Relaxed surfaces of La3Cu2 (R-3)

Miller indices refer to the conventional cell with roughly a = 9.2 Å, c = 17.1 Å. A slab's termination, or an adsorbate's site, needn't be the most stable one. Unless it was free, the lattice is the bulk crystal's, which may come from another functional.

A (0001) slab (12 Cu and 18 La atoms, net moment 1.1 μB), relaxed in r2SCAN with the first 11 atoms held:
30
Lattice="9.3079 0 0 -4.6539 8.0609 0 0 0 25.3489" pbc="T T F"
La 0 0 11.427
Cu 0.823 2.897 11.567
Cu -2.556 5.9 11.567
Cu 1.733 7.325 11.567
La 3.616 0.62 12.057
La 6.963 2.821 12.057
La 3.383 4.619 12.057
La 0 5.374 13.292
La 1.038 2.067 14.527
La -3.383 6.129 14.527
La 2.345 7.927 14.527
La 0 0 8.199
La 5.884 0.733 9.199
La 2.347 2.598 9.199
La 5.731 4.729 9.199
Cu -0.828 2.486 9.548
La 0 5.374 9.497
Cu 2.915 6.1 9.548
Cu -2.087 7.535 9.548
Cu -1.717 3.436 15.054
Cu 2.537 4.856 15.054
Cu -0.82 7.83 15.054
La 4.654 2.687 15.392
Cu 5.555 0.073 16.989
Cu 1.939 3.214 16.989
Cu 6.468 4.774 16.989
La 0 5.374 17.007
La 2.469 0.263 17.489
La 7.846 2.007 17.489
La 3.647 5.792 17.489
